Relaxed surfaces of RhTe2 (P-3m1)

Miller indices refer to the conventional cell with roughly a = 4.0 Å, c = 5.5 Å. A slab's termination, or an adsorbate's site, needn't be the most stable one. Unless it was free, the lattice is the bulk crystal's, which may come from another functional.

A (0001) slab (6 Rh and 12 Te atoms), relaxed in RPBE with the first 9 atoms held:
18
Lattice="0 6.8195 0 -5.9058 3.4097 0 0 0 22.6583" pbc="T T F"
Te -1.969 1.137 5.81
Te -3.937 4.546 5.81
Te 0 4.546 5.81
Rh 0 0 7.249
Rh -1.969 3.41 7.249
Rh -3.937 6.819 7.249
Te -3.937 2.273 8.645
Te 0 2.273 8.645
Te -1.969 5.683 8.645
Te -1.979 1.15 11.512
Te -3.927 4.559 11.512
Te 0 4.573 11.509
Rh 0 0.031 12.913
Rh -1.951 3.419 12.913
Rh -3.955 6.829 12.913
Te -3.936 2.291 14.339
Te -1.97 5.701 14.339
Te 0 2.294 14.369

A (0001) slab with CH3 added as an adsorbate (1 C, 3 H, 6 Rh and 12 Te atoms), relaxed in RPBE with the first 9 atoms held:
22
Lattice="0 6.8195 0 -5.9058 3.4097 0 0 0 22.6583" pbc="T T F"
Te -1.969 1.137 5.81
Te -3.937 4.546 5.81
Te 0 4.546 5.81
Rh 0 0 7.249
Rh -1.969 3.41 7.249
Rh -3.937 6.819 7.249
Te -3.937 2.273 8.645
Te 0 2.273 8.645
Te -1.969 5.683 8.645
Te -1.967 1.14 11.552
Te -3.941 4.544 11.552
Te -5.902 7.953 11.552
Rh -1.97 3.346 12.995
Rh -5.85 3.439 12.996
Rh -3.991 6.852 12.996
Te -1.968 5.682 14.22
Te -3.937 2.273 14.438
Te 0 2.272 14.435
C -1.968 5.681 16.427
H -1.117 5.077 16.759
H -2.917 5.245 16.759
H -1.871 6.721 16.759
